Relaxed crystal structures

MnGeP2 (I-42d), relaxed in r2SCAN+rVV10:
{"group": "I-42d", "cell": {"a": 5.561, "c": 10.535}, "sites": [["Mn", "4a", 0, 0, 0], ["Ge", "4b", 0, 0, 0.5], ["P", "8d", 0.2624, 0.25, 0.125]]}

KMn2PSe (I4mm), relaxed in r2SCAN+rVV10:
{"group": "I4mm", "cell": {"a": 4.067, "c": 13.641}, "sites": [["K", "2a", 0, 0, 0], ["Mn", "4b", 0, 0.5, 0.2637], ["P", "2a", 0, 0, 0.3593], ["Se", "2a", 0, 0, 0.6499]]}

KMn2PSe (Cmcm), relaxed in r2SCAN+rVV10:
{"group": "Cmcm", "cell": {"a": 5.796, "b": 13.548, "c": 5.746}, "sites": [["K", "4c", 0, 0.2493, 0.25], ["Mn", "8e", 0.2624, 0, 0], ["P", "4c", 0, 0.6007, 0.25], ["Se", "4c", 0, 0.892, 0.25]]}

RbMn2PSe (I4mm), relaxed in r2SCAN+rVV10:
{"group": "I4mm", "cell": {"a": 4.101, "c": 14.078}, "sites": [["Rb", "2a", 0, 0, 0], ["Mn", "4b", 0, 0.5, 0.2621], ["P", "2a", 0, 0, 0.3535], ["Se", "2a", 0, 0, 0.6527]]}
